Relaxed structures from a DFT study of Cl on O's site in amorphous In-Zn oxide (In:Zn = 1:2)

They can include metastable forms and reference structures, such as a clean host or a free molecule. Learned potentials proposed many of the starting structures, and made any amorphous part.

A periodic cell (ClIn24O83Zn48, charge +1), relaxed in r2SCAN:
156
Lattice="12.4766 0 0 0 12.4766 0 0 0 12.4766" pbc="T T T"
O 9.57 9.029 0.07
O 8.719 0.599 0.238
O 2.689 9.805 0.183
O 11.21 11.483 0.277
In 0.801 10.653 0.571
In 6.608 12.391 0.596
O 11.943 6.622 0.665
O 11.421 2.314 0.758
In 7.335 9.086 0.809
O 5.182 9.215 1.113
Zn 9.37 2.207 1.24
O 1.686 4.054 1.29
O 4.503 12.182 1.33
In 7.425 5.491 1.368
Zn 10.558 5.554 1.415
Zn 10.784 8.196 1.421
O 2.845 7.065 1.649
In 9.664 11.643 1.645
O 4.48 3.029 1.728
In 3.481 5.029 1.731
O 5.405 5.97 1.677
O 0.111 9.052 1.703
O 9.053 6.635 1.814
Zn 3.736 10.437 1.756
Zn 0.897 7.222 1.9
O 7.786 10.857 1.942
O 8.182 3.577 2.002
In 0.006 3.42 2.172
O 0.97 11.729 2.478
O 6.732 1.021 2.577
Zn 6.269 2.921 2.592
In 4.893 7.786 2.627
O 9.975 1.001 2.733
O 6.998 8.217 2.836
O 10.983 4.55 2.97
Zn 3.006 2.361 3.074
Zn 5.178 0.058 3.247
O 0.939 2.01 3.341
In 11.932 0.368 3.36
O 10.746 7.961 3.419
O 10.774 10.998 3.433
Zn 12.072 9.487 3.564
O 3.261 9.879 3.577
Zn 9.061 4.097 3.713
O 3.126 4.235 3.733
Zn 8.767 7.544 3.67
Zn 7.2 10 3.667
Zn 8.227 1.014 3.771
O 0.886 6.806 3.802
Zn 2.209 11.607 3.941
O 3.523 0.715 4.003
O 6.369 4.112 4.088
O 4.129 6.973 4.354
Zn 4.787 5.026 4.526
Zn 1.701 5.213 4.522
In 11.345 6.222 4.527
Zn 2.262 8.221 4.459
O 5.92 11.13 4.497
O 9.185 5.798 4.664
O 8.698 2.614 4.905
O 8.514 9.197 4.871
Zn 9.633 10.763 5.015
Zn 0.638 2.521 5.22
O 0.689 9.389 5.18
Zn 4.448 10.149 5.223
O 12.468 4.385 5.277
O 8.517 12.351 5.338
O 11.718 1.077 5.371
Zn 6.826 2.995 5.612
Zn 9.84 1.378 5.83
O 1.746 12.005 5.88
O 5.799 1.424 6.005
In 3.75 0.933 6.124
O 2.254 5.92 6.217
O 3.36 8.92 6.231
O 2.273 2.497 6.281
Zn 8.527 5.332 6.406
Zn 4.175 6.881 6.4
O 4.669 4.891 6.508
O 11.464 7.112 6.487
Zn 11.6 9.017 6.465
In 6.667 12.042 6.495
Zn 12.297 12.085 6.526
Zn 7.729 8.756 6.551
O 10.836 10.783 6.635
O 4.51 11.483 6.789
Zn 2.892 4.22 6.961
In 1.87 10.203 6.955
Zn 11.826 4.205 7.067
O 5.911 7.938 7.089
O 7.395 3.953 7.265
O 8.609 7.123 7.299
O 10.005 4.456 7.542
In 1.073 6.973 7.462
O 7.856 10.531 7.48
O 9.754 1.107 7.756
Zn 1.512 1.47 7.879
Zn 9.511 11.571 7.895
Zn 5.622 4.324 8.02
O 0.51 8.899 7.979
Zn 8.905 2.912 8.091
Zn 4.374 8.772 8.098
O 0.095 2.772 8.215
O 3.101 7.313 8.348
O 3.353 1.091 8.356
In 10.339 6.438 8.403
O 0.307 12.471 8.435
O 12.384 5.63 8.508
In 7.01 7.19 8.746
Zn 11.369 1.332 8.806
O 6.402 12.37 8.792
In 4.286 11.718 8.936
O 2.797 4.283 8.981
O 2.437 10.503 8.988
Zn 0.885 4.173 9.31
O 5.276 9.795 9.398
O 5.659 5.77 9.472
Zn 3.63 2.567 9.558
O 5.529 3.089 9.591
In 7.291 10.568 9.642
O 8.483 5.866 9.709
O 8.057 8.649 9.821
Zn 1.288 8.886 9.801
Zn 6.518 1.405 9.886
O 8.286 2.427 9.896
O 9.355 11.471 9.94
In 3.499 6.13 9.996
Zn 1.161 11.649 10.031
In 7.294 4.276 10.263
O 10.863 7.381 10.268
O 11.057 1.478 10.684
Zn 9.175 0.89 10.843
O 1.619 7.245 10.808
O 0.141 10.081 10.873
O 4.137 11.767 10.982
O 0.366 4.432 11.136
In 10.583 10.216 11.096
Zn 12.353 6.453 11.218
In 8.991 7.358 11.188
O 4.328 7.705 11.274
O 3.121 2.23 11.436
Zn 11.459 3.193 11.421
In 4.67 9.823 11.498
O 6.13 1.445 11.783
O 6.76 10.608 11.782
Zn 2.017 3.775 11.906
Cl 9.679 4.524 11.947
O 3.695 4.953 11.877
O 1.311 12.44 11.863
In 4.959 3.091 12.141
O 6.505 4.549 12.137
Zn 5.455 6.36 12.056
Zn 3.262 0.393 12.239
Zn 12.059 0.731 12.23
O 7.251 7.199 12.327
Zn 2.659 7.851 12.371

A periodic cell (ClIn24O83Zn48, charge +1), relaxed in HSE06:
156
Lattice="12.4766 0 0 0 12.4766 0 0 0 12.4766" pbc="T T T"
O 9.574 9.02 0.043
O 8.712 0.599 0.241
O 2.679 9.808 0.185
O 11.2 11.49 0.3
In 0.801 10.663 0.58
In 6.605 12.39 0.595
O 11.941 6.62 0.668
O 11.422 2.324 0.761
In 7.322 9.083 0.801
O 5.171 9.185 1.105
Zn 9.365 2.209 1.242
O 1.693 4.04 1.297
In 7.43 5.488 1.343
O 4.518 12.164 1.334
Zn 10.551 5.562 1.424
Zn 10.794 8.197 1.401
O 2.842 7.048 1.637
O 4.483 3.039 1.721
In 3.482 5.026 1.721
O 5.414 5.956 1.667
O 0.113 9.061 1.691
In 9.653 11.658 1.657
O 9.037 6.623 1.82
Zn 3.742 10.417 1.754
Zn 0.894 7.224 1.905
O 7.793 10.846 1.923
O 8.185 3.592 2
In 0.011 3.415 2.167
O 0.947 11.735 2.49
O 6.735 1.019 2.575
Zn 6.273 2.922 2.591
In 4.915 7.757 2.616
O 9.977 1 2.732
O 6.997 8.224 2.82
O 11.009 4.553 2.962
Zn 3.002 2.373 3.081
Zn 5.178 0.054 3.247
O 0.921 2.009 3.336
In 11.918 0.366 3.368
O 10.752 7.952 3.404
O 10.758 11.004 3.434
Zn 12.062 9.493 3.551
O 3.252 9.909 3.585
Zn 9.076 4.097 3.713
O 3.123 4.252 3.718
Zn 8.774 7.541 3.665
Zn 7.203 9.999 3.658
Zn 8.225 1.017 3.779
O 0.887 6.824 3.807
O 3.529 0.727 4.015
Zn 2.199 11.627 3.951
O 6.36 4.096 4.096
O 4.148 6.985 4.344
Zn 4.783 5.019 4.529
Zn 1.703 5.233 4.522
In 11.354 6.23 4.526
Zn 2.264 8.247 4.458
O 5.927 11.126 4.501
O 9.208 5.795 4.666
O 8.709 2.612 4.904
O 8.505 9.192 4.872
Zn 9.627 10.76 5.027
Zn 0.641 2.518 5.216
O 0.681 9.405 5.177
Zn 4.44 10.162 5.22
O 12.475 4.385 5.271
O 8.51 12.349 5.345
O 11.719 1.065 5.368
Zn 6.834 2.99 5.616
Zn 9.839 1.365 5.835
O 1.742 11.994 5.902
O 5.808 1.414 6.018
In 3.768 0.938 6.129
O 2.255 5.923 6.221
O 3.361 8.924 6.235
O 2.289 2.489 6.27
Zn 8.547 5.337 6.411
Zn 4.176 6.88 6.395
O 4.666 4.89 6.509
O 11.473 7.102 6.486
Zn 11.621 9.011 6.467
In 6.661 12.036 6.496
Zn 12.286 12.073 6.531
Zn 7.741 8.757 6.565
O 10.826 10.771 6.647
O 4.511 11.493 6.79
Zn 2.893 4.22 6.965
In 1.881 10.196 6.958
Zn 11.832 4.219 7.062
O 5.92 7.93 7.106
O 7.402 3.959 7.26
O 8.622 7.122 7.316
In 1.085 6.968 7.465
O 7.845 10.543 7.486
O 10.013 4.46 7.556
O 9.76 1.116 7.764
Zn 1.52 1.452 7.858
Zn 9.505 11.574 7.906
Zn 5.634 4.341 8.017
O 0.531 8.887 7.969
Zn 8.9 2.919 8.1
Zn 4.381 8.761 8.105
O 0.114 2.775 8.193
O 3.106 7.302 8.348
O 0.302 0.001 8.435
O 3.36 1.093 8.357
In 10.349 6.425 8.401
O 12.398 5.632 8.496
In 7.016 7.174 8.743
Zn 11.384 1.351 8.806
O 6.392 12.362 8.808
In 4.28 11.717 8.935
O 2.801 4.285 8.986
O 2.429 10.509 8.979
Zn 0.886 4.172 9.301
O 5.263 9.805 9.402
O 5.659 5.775 9.474
Zn 3.64 2.572 9.56
O 5.537 3.098 9.587
In 7.272 10.563 9.642
O 8.465 5.857 9.715
O 8.026 8.646 9.811
Zn 1.26 8.891 9.808
Zn 6.509 1.411 9.889
O 8.276 2.435 9.904
In 3.501 6.133 9.993
O 9.339 11.464 9.953
Zn 1.151 11.644 10.03
In 7.286 4.276 10.269
O 10.849 7.33 10.256
O 11.058 1.484 10.685
Zn 9.178 0.899 10.846
O 1.616 7.248 10.804
O 0.11 10.091 10.873
O 4.119 11.749 10.973
O 0.374 4.412 11.128
In 10.57 10.258 11.127
Zn 12.355 6.441 11.222
In 8.982 7.371 11.161
O 4.33 7.709 11.261
O 3.136 2.234 11.44
Zn 11.445 3.203 11.433
In 4.665 9.824 11.495
O 6.113 1.437 11.789
O 6.744 10.602 11.786
Zn 2.028 3.78 11.911
Cl 9.669 4.534 11.948
O 3.703 4.956 11.87
O 1.301 12.433 11.873
Zn 5.458 6.364 12.049
In 4.962 3.09 12.148
O 6.505 4.539 12.134
Zn 3.264 0.388 12.226
Zn 12.05 0.733 12.235
O 7.262 7.203 12.321
Zn 2.672 7.854 12.365

A periodic cell (ClIn24O83Zn48, charge -1), relaxed in r2SCAN:
156
Lattice="12.4766 0 0 0 12.4766 0 0 0 12.4766" pbc="T T T"
O 9.616 9.216 0.039
O 8.721 0.603 0.242
O 2.7 9.824 0.245
O 11.302 11.602 0.539
In 0.825 10.721 0.643
In 6.614 12.399 0.628
O 11.418 2.353 0.734
O 12.018 6.758 0.747
In 7.375 9.128 0.789
Zn 9.395 2.238 1.208
O 5.201 9.23 1.17
Zn 10.561 5.515 1.26
In 7.55 5.559 1.286
O 1.865 3.764 1.428
Zn 10.808 8.267 1.417
O 4.513 12.184 1.362
O 5.507 5.973 1.625
O 4.579 3.077 1.707
In 3.566 5.04 1.723
O 9.178 6.738 1.711
O 2.88 7.051 1.693
In 9.636 11.683 1.728
O 0.141 9.141 1.808
Zn 3.757 10.436 1.823
O 8.233 3.638 1.978
Zn 0.936 7.329 1.989
O 7.755 10.895 1.969
In 12.454 3.542 2.174
O 0.992 11.811 2.529
O 6.739 1.068 2.6
Zn 6.326 2.994 2.591
In 4.974 7.744 2.627
O 9.944 1.077 2.756
O 7.074 8.233 2.803
Zn 2.912 2.448 2.957
O 11.003 4.704 3.035
Zn 5.161 0.142 3.262
In 11.91 0.432 3.342
O 0.842 2.083 3.348
O 10.75 8.03 3.47
O 10.737 11.074 3.523
Zn 12.031 9.567 3.633
O 3.203 9.937 3.631
Zn 9.106 4.14 3.715
O 3.173 4.296 3.74
Zn 8.798 7.597 3.657
Zn 7.166 10.009 3.679
Zn 8.217 1.075 3.81
O 0.934 6.903 3.885
O 3.501 0.83 3.974
Zn 2.207 11.701 3.984
O 6.417 4.124 4.138
O 4.28 6.978 4.39
Zn 1.743 5.266 4.534
Zn 2.201 8.34 4.529
O 5.883 11.154 4.487
Zn 4.826 5.021 4.57
O 9.134 5.866 4.636
In 11.346 6.271 4.558
O 8.715 2.67 4.94
O 8.468 9.22 4.904
Zn 9.582 10.785 5.082
Zn 0.639 2.553 5.225
Zn 4.404 10.181 5.241
O 0.051 4.433 5.296
O 0.625 9.488 5.267
O 11.716 1.1 5.379
O 8.488 12.399 5.373
Zn 6.835 3.023 5.671
Zn 9.852 1.409 5.849
O 1.746 12.067 5.905
O 5.802 1.444 6.002
In 3.749 0.996 6.104
O 2.294 5.967 6.233
O 2.276 2.542 6.281
O 3.308 8.942 6.259
Zn 8.491 5.344 6.365
Zn 4.192 6.87 6.407
O 11.461 7.126 6.525
Zn 11.561 9.03 6.55
In 6.623 12.041 6.497
Zn 12.245 12.097 6.524
O 4.663 4.852 6.561
Zn 7.712 8.719 6.588
O 10.785 10.792 6.693
O 4.452 11.516 6.766
Zn 2.851 4.258 7.03
In 1.831 10.264 7.009
Zn 11.871 4.143 7.079
O 5.895 7.896 7.139
O 10.002 4.439 7.345
O 8.598 7.083 7.343
O 7.38 3.983 7.351
In 1.077 6.974 7.499
O 7.796 10.52 7.454
O 9.819 1.11 7.77
Zn 1.523 1.43 7.833
Zn 9.44 11.6 7.92
Zn 8.923 2.881 8.045
O 0.503 8.9 8.024
Zn 5.582 4.334 8.107
Zn 4.345 8.734 8.123
O 0.139 2.716 8.242
O 3.368 1.122 8.351
In 10.346 6.31 8.426
O 3.093 7.285 8.382
O 0.353 12.428 8.393
O 12.419 5.558 8.468
In 7.016 7.122 8.792
O 6.307 12.334 8.751
Zn 11.413 1.303 8.942
In 4.221 11.713 8.935
O 2.719 4.297 9.04
O 2.397 10.527 9.035
O 5.204 9.787 9.414
Zn 0.762 4.107 9.463
Zn 3.571 2.592 9.569
O 5.641 5.771 9.567
In 7.206 10.524 9.623
O 5.484 3.104 9.671
O 8.116 2.242 9.799
O 8.522 5.852 9.815
O 8.002 8.623 9.808
Zn 6.363 1.334 9.888
Zn 1.187 8.953 9.867
O 9.111 11.446 9.896
Cl 10.484 3.577 10.087
In 3.439 6.137 10.058
Zn 1.116 11.709 10.083
In 7.411 4.181 10.232
O 10.925 7.25 10.248
O 11.066 0.528 10.665
Zn 9.131 0.899 10.804
O 1.641 7.335 10.849
O 0.102 10.164 10.96
O 4.14 11.777 10.99
In 9.101 7.498 11.184
In 10.605 10.748 11.178
O 0.526 4.548 11.307
Zn 12.407 6.52 11.309
O 4.342 7.712 11.322
O 3.186 2.224 11.458
In 4.649 9.836 11.537
O 6.115 1.419 11.802
O 6.717 10.61 11.797
O 1.359 0.015 11.912
O 3.744 4.963 11.917
Zn 5.563 6.351 11.943
Zn 2.075 3.706 11.988
In 5.031 3.129 12.114
Zn 11.272 4.006 12.087
O 6.65 4.533 12.101
Zn 12.125 0.87 12.244
Zn 3.304 0.406 12.275
O 7.317 7.249 12.29
Zn 2.687 7.87 12.43

A periodic cell (ClIn24O83Zn48, charge -1), relaxed in HSE06:
156
Lattice="12.4766 0 0 0 12.4766 0 0 0 12.4766" pbc="T T T"
O 9.613 9.189 0.011
O 8.71 0.615 0.246
O 2.69 9.824 0.25
O 11.278 11.574 0.529
In 0.818 10.721 0.647
In 6.609 12.399 0.63
O 11.435 2.336 0.73
O 12.022 6.755 0.756
In 7.373 9.125 0.778
Zn 9.4 2.256 1.202
O 5.195 9.206 1.17
Zn 10.557 5.504 1.266
In 7.56 5.552 1.258
O 1.857 3.795 1.439
Zn 10.809 8.249 1.405
O 4.523 12.166 1.367
O 5.522 5.96 1.61
O 4.576 3.09 1.7
In 3.572 5.044 1.72
O 9.166 6.72 1.722
O 2.882 7.041 1.692
In 9.627 11.711 1.723
O 0.138 9.148 1.802
Zn 3.759 10.416 1.821
O 7.767 10.893 1.945
O 8.228 3.649 1.98
Zn 0.935 7.332 1.996
In 12.448 3.533 2.153
O 0.954 11.818 2.538
O 6.738 1.062 2.599
Zn 6.327 2.991 2.586
In 5.012 7.716 2.616
O 9.944 1.086 2.75
O 7.088 8.248 2.779
Zn 2.912 2.474 2.976
O 11.034 4.706 3.045
Zn 5.159 0.134 3.262
In 11.891 0.445 3.347
O 0.828 2.09 3.339
O 10.751 8.026 3.466
O 10.707 11.096 3.516
Zn 11.995 9.59 3.611
O 3.179 9.978 3.639
Zn 9.112 4.142 3.717
O 3.179 4.323 3.732
Zn 8.8 7.591 3.653
Zn 7.173 10.016 3.663
Zn 8.216 1.084 3.814
O 0.939 6.944 3.902
O 3.506 0.845 3.986
Zn 2.191 11.739 3.984
O 6.42 4.085 4.15
O 4.391 6.962 4.386
Zn 1.757 5.306 4.538
Zn 2.132 8.431 4.528
O 5.882 11.143 4.49
Zn 4.848 5.008 4.578
O 9.15 5.865 4.641
In 11.351 6.278 4.554
O 8.73 2.666 4.944
O 8.454 9.22 4.907
Zn 9.568 10.787 5.09
Zn 0.65 2.561 5.217
Zn 4.39 10.188 5.239
O 0.075 4.443 5.301
O 0.585 9.555 5.266
O 11.72 1.095 5.374
O 8.473 12.399 5.375
Zn 6.849 3.003 5.685
Zn 9.852 1.389 5.854
O 1.755 12.066 5.927
O 5.805 1.427 6.024
In 3.761 0.993 6.114
O 2.31 5.979 6.242
O 3.285 8.939 6.245
O 2.297 2.535 6.272
Zn 8.508 5.35 6.372
Zn 4.201 6.882 6.381
O 11.472 7.124 6.518
In 6.615 12.031 6.501
Zn 12.237 12.083 6.516
O 4.668 4.855 6.569
Zn 7.714 8.722 6.599
Zn 11.572 9.032 6.557
O 10.767 10.788 6.702
O 4.455 11.514 6.774
Zn 2.86 4.26 7.029
In 1.843 10.27 7.019
Zn 11.879 4.16 7.077
O 5.895 7.896 7.161
O 7.388 3.982 7.354
O 10.011 4.454 7.352
O 8.605 7.085 7.359
In 1.086 6.972 7.495
O 7.784 10.529 7.462
O 9.811 1.113 7.774
Zn 1.53 1.415 7.813
Zn 9.433 11.6 7.936
O 0.525 8.895 8.01
Zn 8.929 2.89 8.062
Zn 5.596 4.347 8.111
Zn 4.347 8.72 8.142
O 0.157 2.716 8.22
O 3.373 1.119 8.359
In 10.354 6.305 8.424
O 3.079 7.295 8.403
O 0.351 12.427 8.385
O 12.429 5.572 8.461
In 7.021 7.108 8.791
O 6.302 12.328 8.77
Zn 11.422 1.308 8.93
In 4.223 11.713 8.941
O 2.727 4.303 9.043
O 2.399 10.532 9.028
Zn 0.764 4.112 9.448
O 5.198 9.796 9.422
Zn 3.579 2.597 9.575
O 5.641 5.781 9.574
In 7.196 10.518 9.628
O 5.492 3.111 9.674
O 8.119 2.252 9.824
O 8.512 5.836 9.816
O 7.977 8.615 9.804
Zn 6.368 1.341 9.897
Zn 1.186 8.942 9.866
O 9.107 11.418 9.912
Cl 10.5 3.557 10.045
In 3.435 6.14 10.059
Zn 1.097 11.695 10.078
In 7.408 4.176 10.244
O 10.909 7.224 10.243
O 11.066 0.509 10.65
Zn 9.143 0.889 10.808
O 1.639 7.328 10.858
O 0.086 10.155 10.95
O 4.128 11.758 10.988
In 9.09 7.495 11.161
In 10.598 10.726 11.181
O 0.516 4.522 11.295
Zn 12.406 6.503 11.32
O 4.344 7.718 11.314
O 3.185 2.233 11.465
In 4.648 9.835 11.539
O 6.085 1.409 11.812
O 6.705 10.603 11.803
O 3.749 4.968 11.913
Zn 5.567 6.352 11.932
O 1.351 12.471 11.919
Zn 2.076 3.724 12.003
In 5.026 3.129 12.118
Zn 11.244 3.989 12.066
O 6.648 4.519 12.099
Zn 12.11 0.844 12.236
Zn 3.303 0.401 12.26
O 7.326 7.248 12.284
Zn 2.702 7.87 12.431
